Relaxed crystal structures

NaCaNi2N2 (P-4m2), relaxed in r2SCAN:
{"group": "P-4m2", "cell": {"a": 3.47, "c": 7.168}, "sites": [["Ca", "1a", 0, 0, 0], ["Na", "1d", 0, 0, 0.5], ["Ni", "2f", 0.5, 0.5, 0.2443], ["N", "2g", 0, 0.5, 0.2448]]}

YbNiBN (P4/nmm), relaxed in r2SCAN:
{"group": "P4/nmm", "origin": 2, "cell": {"a": 3.446, "c": 7.484}, "sites": [["Yb", "2c", 0.25, 0.25, 0.6623], ["Ni", "2a", 0.75, 0.25, 0], ["B", "2c", 0.25, 0.25, 0.1595], ["N", "2c", 0.25, 0.25, 0.3508]]}
